Relaxed crystal structures

Bi31CoO32Se16 (P4mm), relaxed in r2SCAN:
{"group": "P4mm", "cell": {"a": 10.984, "c": 12.321}, "sites": [["Bi", "1a", 0, 0, 0], ["Bi", "1a", 0, 0, 0.2963], ["Bi", "1b", 0.5, 0.5, 0.0168], ["Bi", "2c", 0.5, 0, 0.0046], ["Bi", "2c", 0.5, 0, 0.2996], ["Bi", "4d", 0.2486, 0.2486, 0.0033], ["Bi", "4d", 0.2561, 0.2561, 0.2981], ["Bi", "4e", 0.2475, 0, 0.5004], ["Bi", "4e", 0.2525, 0, 0.7976], ["Bi", "4f", 0.2501, 0.5, 0.504], ["Bi", "4f", 0.2529, 0.5, 0.8023], ["Co", "1b", 0.5, 0.5, 0.3468], ["O", "4d", 0.1254, 0.1254, 0.3986], ["O", "4d", 0.1249, 0.1249, 0.8997], ["O", "4d", 0.3749, 0.3749, 0.9044], ["O", "4d", 0.3779, 0.3779, 0.4026], ["O", "8g", 0.1249, 0.3748, 0.9012], ["O", "8g", 0.126, 0.3755, 0.4005], ["Se", "1a", 0, 0, 0.6467], ["Se", "1b", 0.5, 0.5, 0.6532], ["Se", "2c", 0.5, 0, 0.6525], ["Se", "4d", 0.2494, 0.2494, 0.6511], ["Se", "4e", 0.2509, 0, 0.1505], ["Se", "4f", 0.2511, 0.5, 0.1507]]}

Bi31OsO32Se16 (P4mm), relaxed in r2SCAN:
{"group": "P4mm", "cell": {"a": 10.991, "c": 12.296}, "sites": [["Bi", "1a", 0, 0, 0], ["Bi", "1a", 0, 0, 0.2962], ["Bi", "1b", 0.5, 0.5, 0.2978], ["Bi", "2c", 0.5, 0, 0.2991], ["Bi", "2c", 0.5, 0, 0.9998], ["Bi", "4d", 0.2478, 0.2478, 0.2987], ["Bi", "4d", 0.2536, 0.2536, 0.0039], ["Bi", "4e", 0.2499, 0, 0.7989], ["Bi", "4e", 0.2505, 0, 0.5047], ["Bi", "4f", 0.2497, 0.5, 0.5028], ["Bi", "4f", 0.2552, 0.5, 0.8001], ["Os", "1b", 0.5, 0.5, 0.0114], ["O", "4d", 0.1245, 0.1245, 0.8984], ["O", "4d", 0.1258, 0.1258, 0.3989], ["O", "4d", 0.3742, 0.3742, 0.3994], ["O", "4d", 0.3767, 0.3767, 0.9015], ["O", "8g", 0.1248, 0.3753, 0.8991], ["O", "8g", 0.1251, 0.3762, 0.3977], ["Se", "1a", 0, 0, 0.6428], ["Se", "1b", 0.5, 0.5, 0.6514], ["Se", "2c", 0.5, 0, 0.6427], ["Se", "4d", 0.249, 0.249, 0.6458], ["Se", "4e", 0.2514, 0, 0.1512], ["Se", "4f", 0.2675, 0.5, 0.1332]]}

Bi31FeO32Se16 (P4mm), relaxed in r2SCAN:
{"group": "P4mm", "cell": {"a": 10.989, "c": 12.272}, "sites": [["Bi", "1a", 0, 0, 0], ["Bi", "1a", 0, 0, 0.2946], ["Bi", "1b", 0.5, 0.5, 0.0229], ["Bi", "2c", 0.5, 0, 0.0042], ["Bi", "2c", 0.5, 0, 0.2985], ["Bi", "4d", 0.2489, 0.2489, 0.0035], ["Bi", "4d", 0.2547, 0.2547, 0.2972], ["Bi", "4e", 0.2465, 0, 0.5014], ["Bi", "4e", 0.2526, 0, 0.7975], ["Bi", "4f", 0.2455, 0.5, 0.5058], ["Bi", "4f", 0.2552, 0.5, 0.8023], ["Fe", "1b", 0.5, 0.5, 0.3502], ["O", "4d", 0.1255, 0.1255, 0.3982], ["O", "4d", 0.1248, 0.1248, 0.8993], ["O", "4d", 0.3744, 0.3744, 0.9046], ["O", "4d", 0.3798, 0.3798, 0.4016], ["O", "8g", 0.1245, 0.3748, 0.9014], ["O", "8g", 0.1262, 0.3757, 0.4004], ["Se", "1a", 0, 0, 0.6455], ["Se", "1b", 0.5, 0.5, 0.6574], ["Se", "2c", 0.5, 0, 0.6478], ["Se", "4d", 0.2499, 0.2499, 0.6497], ["Se", "4e", 0.251, 0, 0.1522], ["Se", "4f", 0.2537, 0.5, 0.1513]]}

Bi31RhO32Se16 (P4mm), relaxed in r2SCAN:
{"group": "P4mm", "cell": {"a": 10.991, "c": 12.302}, "sites": [["Bi", "1a", 0, 0, 0], ["Bi", "1a", 0, 0, 0.2972], ["Bi", "1b", 0.5, 0.5, 0.0015], ["Bi", "2c", 0.5, 0, 0.298], ["Bi", "2c", 0.5, 0, 0.997], ["Bi", "4d", 0.2474, 0.2474, 0.9981], ["Bi", "4d", 0.2545, 0.2545, 0.2936], ["Bi", "4e", 0.2499, 0, 0.4979], ["Bi", "4e", 0.2508, 0, 0.7916], ["Bi", "4f", 0.2502, 0.5, 0.7947], ["Bi", "4f", 0.256, 0.5, 0.4972], ["Rh", "1b", 0.5, 0.5, 0.2906], ["O", "4d", 0.1246, 0.1246, 0.3985], ["O", "4d", 0.1259, 0.1259, 0.8976], ["O", "4d", 0.3743, 0.3743, 0.8982], ["O", "4d", 0.3754, 0.3754, 0.3967], ["O", "8g", 0.1245, 0.3754, 0.3979], ["O", "8g", 0.1252, 0.3763, 0.8991], ["Se", "1a", 0, 0, 0.6542], ["Se", "1b", 0.5, 0.5, 0.6446], ["Se", "2c", 0.5, 0, 0.6553], ["Se", "4d", 0.2489, 0.2489, 0.6512], ["Se", "4e", 0.2518, 0, 0.145], ["Se", "4f", 0.2678, 0.5, 0.1636]]}

Bi31MnO32Se16 (P4mm), relaxed in r2SCAN:
{"group": "P4mm", "cell": {"a": 10.996, "c": 12.289}, "sites": [["Bi", "1a", 0, 0, 0], ["Bi", "1a", 0, 0, 0.293], ["Bi", "1b", 0.5, 0.5, 0.0307], ["Bi", "2c", 0.5, 0, 0.0065], ["Bi", "2c", 0.5, 0, 0.3], ["Bi", "4d", 0.2484, 0.2484, 0.0056], ["Bi", "4d", 0.2571, 0.2571, 0.2997], ["Bi", "4e", 0.2441, 0, 0.5015], ["Bi", "4e", 0.2532, 0, 0.7992], ["Bi", "4f", 0.2392, 0.5, 0.5121], ["Bi", "4f", 0.2563, 0.5, 0.8063], ["Mn", "1b", 0.5, 0.5, 0.3836], ["O", "4d", 0.1245, 0.1245, 0.8997], ["O", "4d", 0.1256, 0.1256, 0.3973], ["O", "4d", 0.3746, 0.3746, 0.9068], ["O", "4d", 0.3798, 0.3798, 0.4072], ["O", "8g", 0.1246, 0.3743, 0.9018], ["O", "8g", 0.1264, 0.3758, 0.4017], ["Se", "1a", 0, 0, 0.6425], ["Se", "1b", 0.5, 0.5, 0.6558], ["Se", "2c", 0.5, 0, 0.6476], ["Se", "4d", 0.2493, 0.2493, 0.649], ["Se", "4e", 0.2513, 0, 0.1527], ["Se", "4f", 0.2501, 0.5, 0.1478]]}

Bi31RuO32Se16 (P4mm), relaxed in r2SCAN:
{"group": "P4mm", "cell": {"a": 10.991, "c": 12.295}, "sites": [["Bi", "1a", 0, 0, 0], ["Bi", "1a", 0, 0, 0.2962], ["Bi", "1b", 0.5, 0.5, 0.2967], ["Bi", "2c", 0.5, 0, 0.2991], ["Bi", "2c", 0.5, 0, 0.9997], ["Bi", "4d", 0.2477, 0.2477, 0.2984], ["Bi", "4d", 0.2542, 0.2542, 0.0035], ["Bi", "4e", 0.2497, 0, 0.7988], ["Bi", "4e", 0.2507, 0, 0.5046], ["Bi", "4f", 0.2501, 0.5, 0.5023], ["Bi", "4f", 0.2547, 0.5, 0.7995], ["Ru", "1b", 0.5, 0.5, 0.0057], ["O", "4d", 0.1246, 0.1246, 0.8984], ["O", "4d", 0.1258, 0.1258, 0.399], ["O", "4d", 0.3743, 0.3743, 0.3989], ["O", "4d", 0.3762, 0.3762, 0.9005], ["O", "8g", 0.1247, 0.3754, 0.8989], ["O", "8g", 0.1251, 0.3762, 0.3976], ["Se", "1a", 0, 0, 0.6431], ["Se", "1b", 0.5, 0.5, 0.6509], ["Se", "2c", 0.5, 0, 0.6427], ["Se", "4d", 0.2491, 0.2491, 0.6458], ["Se", "4e", 0.2514, 0, 0.1513], ["Se", "4f", 0.2662, 0.5, 0.1341]]}

Bi31NiO32Se16 (P4mm), relaxed in r2SCAN:
{"group": "P4mm", "cell": {"a": 10.994, "c": 12.286}, "sites": [["Bi", "1a", 0, 0, 0], ["Bi", "1a", 0, 0, 0.2932], ["Bi", "1b", 0.5, 0.5, 0.0253], ["Bi", "2c", 0.5, 0, 0.0097], ["Bi", "2c", 0.5, 0, 0.3008], ["Bi", "4d", 0.2469, 0.2469, 0.0058], ["Bi", "4d", 0.262, 0.262, 0.2997], ["Bi", "4e", 0.2434, 0, 0.4992], ["Bi", "4e", 0.2531, 0, 0.7973], ["Bi", "4f", 0.2399, 0.5, 0.5139], ["Bi", "4f", 0.2517, 0.5, 0.8085], ["Ni", "1b", 0.5, 0.5, 0.4044], ["O", "4d", 0.1251, 0.1251, 0.3963], ["O", "4d", 0.1248, 0.1248, 0.9], ["O", "4d", 0.3755, 0.3755, 0.9077], ["O", "4d", 0.3802, 0.3802, 0.4122], ["O", "8g", 0.1252, 0.3749, 0.9022], ["O", "8g", 0.1266, 0.3756, 0.4023], ["Se", "1a", 0, 0, 0.6454], ["Se", "1b", 0.5, 0.5, 0.6339], ["Se", "2c", 0.5, 0, 0.6546], ["Se", "4d", 0.2483, 0.2483, 0.6514], ["Se", "4e", 0.2523, 0, 0.1501], ["Se", "4f", 0.248, 0.5, 0.1506]]}

Bi31CrO32Se16 (Cmm2), relaxed in r2SCAN:
{"group": "Cmm2", "cell": {"a": 15.546, "b": 15.557, "c": 12.303}, "sites": [["Bi", "2a", 0, 0, 0], ["Bi", "2a", 0, 0, 0.2963], ["Bi", "2b", 0, 0.5, 0.0298], ["Bi", "4c", 0.25, 0.25, 0.0058], ["Bi", "4c", 0.25, 0.25, 0.3016], ["Bi", "4d", 0.2462, 0, 0.2965], ["Bi", "4d", 0.2495, 0, 0.0047], ["Bi", "4e", 0, 0.2523, 0.0049], ["Bi", "4e", 0, 0.2564, 0.2994], ["Bi", "8f", 0.1223, 0.1242, 0.5046], ["Bi", "8f", 0.1226, 0.3788, 0.8038], ["Bi", "8f", 0.1261, 0.1268, 0.8005], ["Bi", "8f", 0.1281, 0.3719, 0.5083], ["Cr", "2b", 0, 0.5, 0.3616], ["O", "4d", 0.1251, 0, 0.9019], ["O", "4d", 0.1262, 0, 0.3995], ["O", "4d", 0.3747, 0, 0.9058], ["O", "4d", 0.3876, 0, 0.4125], ["O", "4e", 0, 0.1235, 0.9009], ["O", "4e", 0, 0.1248, 0.4017], ["O", "4e", 0, 0.3732, 0.9068], ["O", "4e", 0, 0.3766, 0.4006], ["O", "8f", 0.1248, 0.2486, 0.9035], ["O", "8f", 0.1249, 0.25, 0.4026], ["O", "8f", 0.2475, 0.376, 0.4029], ["O", "8f", 0.2497, 0.1252, 0.9031], ["Se", "2a", 0, 0, 0.6443], ["Se", "2b", 0, 0.5, 0.6662], ["Se", "4c", 0.25, 0.25, 0.6499], ["Se", "4d", 0.2521, 0, 0.6524], ["Se", "4e", 0, 0.2474, 0.6502], ["Se", "8f", 0.1225, 0.3742, 0.1483], ["Se", "8f", 0.129, 0.1221, 0.1591]]}

Bi2O2Se (I4/mmm), relaxed in HSEsol:
{"group": "I4/mmm", "cell": {"a": 3.844, "c": 12.084}, "sites": [["Bi", "4e", 0, 0, 0.3532], ["O", "4d", 0, 0.5, 0.25], ["Se", "2a", 0, 0, 0]]}
